Relaxed crystal structures

Cs3VO3(O2) (P212121), relaxed in r2SCAN:
{"group": "P2_12_12_1", "cell": {"a": 12.911, "b": 9.347, "c": 6.769}, "sites": [["Cs", "4a", 0.1496, 0.9602, 0.9699], ["Cs", "4a", 0.1174, 0.4727, 0.9465], ["Cs", "4a", 0.4145, 0.2949, -0.0996], ["V", "4a", 0.0971, 0.2397, 0.5285], ["O", "4a", -0.0044, 0.2369, 0.6913], ["O", "4a", 0.1003, 0.0851, 0.4014], ["O", "4a", 0.0663, 0.3736, 0.3659], ["O", "4a", 0.2298, 0.3184, 0.5953], ["O", "4a", 0.2065, 0.2053, 0.7407]]}

Ca10V6O25 (P1), relaxed in r2SCAN:
{"group": "P1", "cell": {"a": 7, "b": 9.6, "c": 9.682, "alpha": 119.19, "beta": 90.96, "gamma": 91.07}, "sites": [["Ca", "1a", 0, 0, 0], ["Ca", "1a", 0.0128, 0.3109, 0.5911], ["Ca", "1a", 0.237, 0.4321, 0.0699], ["Ca", "1a", 0.2374, 0.8685, 0.3001], ["Ca", "1a", 0.2742, 0.6537, 0.5267], ["Ca", "1a", 0.498, 0.309, 0.6424], ["Ca", "1a", 0.4971, -0.0004, 0.956], ["Ca", "1a", 0.7311, 0.6666, 0.0179], ["Ca", "1a", 0.7552, 0.9247, 0.5764], ["Ca", "1a", 0.7726, 0.4001, 0.2849], ["V", "1a", 0.2411, 0.0324, 0.7024], ["V", "1a", 0.2362, 0.6768, 0.9243], ["V", "1a", 0.2809, 0.2523, 0.2706], ["V", "1a", 0.728, 0.0449, 0.325], ["V", "1a", 0.7472, 0.2974, 0.9137], ["V", "1a", 0.7693, 0.6379, 0.6518], ["O", "1a", 0.0388, 0.7642, 0.0335], ["O", "1a", 0.0625, 0.2848, 0.2131], ["O", "1a", 0.076, 0.8837, 0.6053], ["O", "1a", 0.2022, 0.1308, 0.9025], ["O", "1a", 0.1998, 0.4759, 0.8113], ["O", "1a", 0.2423, 0.1451, 0.6105], ["O", "1a", 0.2282, 0.6423, 0.3004], ["O", "1a", 0.2906, 0.7744, 0.8215], ["O", "1a", 0.2905, 0.0483, 0.1774], ["O", "1a", 0.2964, 0.35, 0.4733], ["O", "1a", 0.412, 0.7066, 0.0601], ["O", "1a", 0.4583, 0.9471, 0.6841], ["O", "1a", 0.4528, 0.3193, 0.1939], ["O", "1a", 0.5283, 0.3684, 0.916], ["O", "1a", 0.5583, -0.0253, 0.4009], ["O", "1a", 0.6266, 0.6239, 0.4993], ["O", "1a", 0.6876, 0.539, 0.7487], ["O", "1a", 0.7177, 0.9563, 0.1219], ["O", "1a", 0.724, 0.2511, 0.4195], ["O", "1a", 0.7518, 0.169, -0.012], ["O", "1a", 0.7929, 0.836, 0.7849], ["O", "1a", 0.8047, 0.2078, 0.7157], ["O", "1a", 0.8832, 0.4614, 0.0438], ["O", "1a", 0.9352, 0, 0.3839], ["O", "1a", 0.971, 0.547, 0.5588]]}
